Crystal record: Sc4CSe3 (I4/mmm)

This crystal was modelled from Sc4CS3 (I4/mmm; itself a constructed crystal) by replacing S by Se.

Method
We optimised the atoms and lattice with plane-wave r2SCAN in our DFT code, keeping the symmetry. For comparison we relaxed it with PBEsol (our DFT code), the machine-learned potential PET-OMat-S and BEEF-vdW (VASP).

Computing times, on virtual CPUs of a shared AMD EPYC server
Method | k-points | One run
r2SCAN (our DFT code) | 11×11×11 | 2.3 min on 1 CPU
PBEsol (our DFT code) | 11×11×11 | 89 s on 1 CPU
BEEF-vdW (VASP) | 11×11×11 | not given
r2SCAN+rVV10 (our DFT code) | 11×11×11 | 88 s on 1 CPU
PET-OMat-S | n/a | under 1 s on 1 CPU
One run is the wall time to compute the 8-atom cell from scratch, at fixed geometry with those k-points, plus any analysis of its bands, orbitals and charges, which differs between methods.

A machine-learned potential finds that this structure, once disturbed, distorts and gains at least 11 meV per atom. The formation energy's elemental references include diamond-cubic C. BEEF-vdW is a GGA with nonlocal correlation for dispersion forces, fitted with surface chemistry in mind. The density of states is a broadened average over interpolated bands, and can be 20% or more from the value at the Fermi level itself.

Structure
The crystal is tetragonal, I4/mmm (No. 139), with a = 5.285 Å, c = 10.753 Å. Its sites are C 2a (0, 0, 0); Se 2b (0, 0, 1/2), 4d (0, 1/2, 1/4); Sc 4c (0, 1/2, 0), 4e (0, 0, 0.2033).

Properties
Property | Method and value
Formation energy (eV/atom) | r2SCAN gives −1.549, PBEsol gives −1.381, PET-OMat-S gives −1.320, BEEF-vdW gives −1.301
Volume per atom (Å³) | r2SCAN gives 18.77, PBEsol gives 18.10, PET-OMat-S gives 19.00, BEEF-vdW gives 19.20
Bulk modulus (GPa) | r2SCAN gives 91, PBEsol gives 95, PET-OMat-S gives 83
Density of states within 0.4 eV of E_F (states/eV per atom) | r2SCAN gives 0.41, PBEsol gives 0.40, BEEF-vdW gives 0.46
Shear modulus (GPa) | r2SCAN gives 61, PBEsol gives 61, PET-OMat-S gives 50
Debye temperature from elasticity (K) | r2SCAN gives 446, PBEsol gives 443, PET-OMat-S gives 406

It has no band gap in r2SCAN, and the states at the Fermi level are mainly Sc d.

Stability
At 0 K, PBEsol finds it unstable, with imaginary vibration at the zone centre (down to 66i cm⁻¹).